Relaxed crystal structures

MnOsIrGa (F-43m), relaxed in r2SCAN:
{"group": "F-43m", "cell": {"a": 6.016}, "sites": [["Mn", "4a", 0, 0, 0], ["Ga", "4b", 0.5, 0.5, 0.5], ["Ir", "4c", 0.25, 0.25, 0.25], ["Os", "4d", 0.75, 0.75, 0.75]]}

Mn2OsIr3Ga2 (P-4m2), relaxed in r2SCAN:
{"group": "P-4m2", "cell": {"a": 4.266, "c": 6.038}, "sites": [["Os", "1a", 0, 0, 0], ["Ir", "1b", 0.5, 0.5, 0], ["Ir", "1c", 0.5, 0.5, 0.5], ["Ir", "1d", 0, 0, 0.5], ["Mn", "2g", 0, 0.5, 0.2463], ["Ga", "2g", 0, 0.5, 0.7505]]}

MnRuIrGa (F-43m), relaxed in r2SCAN:
{"group": "F-43m", "cell": {"a": 6.005}, "sites": [["Mn", "4a", 0, 0, 0], ["Ga", "4b", 0.5, 0.5, 0.5], ["Ir", "4c", 0.25, 0.25, 0.25], ["Ru", "4d", 0.75, 0.75, 0.75]]}

Mn2Ir4ZnGa (R-3m), relaxed in r2SCAN:
{"group": "R-3m", "cell": {"a": 4.268, "c": 20.89}, "sites": [["Ga", "3a", 0, 0, 0], ["Zn", "3b", 0, 0, 0.5], ["Mn", "6c", 0, 0, 0.2484], ["Ir", "6c", 0, 0, 0.1239], ["Ir", "6c", 0, 0, 0.3742]]}

Mn2Ir4CuGa (R-3m), relaxed in r2SCAN:
{"group": "R-3m", "cell": {"a": 4.238, "c": 20.832}, "sites": [["Ga", "3a", 0, 0, 0], ["Cu", "3b", 0, 0, 0.5], ["Mn", "6c", 0, 0, 0.2474], ["Ir", "6c", 0, 0, 0.1245], ["Ir", "6c", 0, 0, 0.374]]}

LiMn2Ir4Ga (R-3m), relaxed in r2SCAN:
{"group": "R-3m", "cell": {"a": 4.219, "c": 20.695}, "sites": [["Ga", "3a", 0, 0, 0], ["Li", "3b", 0, 0, 0.5], ["Mn", "6c", 0, 0, 0.2475], ["Ir", "6c", 0, 0, 0.1251], ["Ir", "6c", 0, 0, 0.3753]]}

Mn2Ir4ZnGa (P4/mmm), relaxed in r2SCAN:
{"group": "P4/mmm", "cell": {"a": 4.268, "c": 6.037}, "sites": [["Mn", "1a", 0, 0, 0], ["Mn", "1c", 0.5, 0.5, 0], ["Ga", "1b", 0, 0, 0.5], ["Zn", "1d", 0.5, 0.5, 0.5], ["Ir", "4i", 0, 0.5, 0.2528]]}
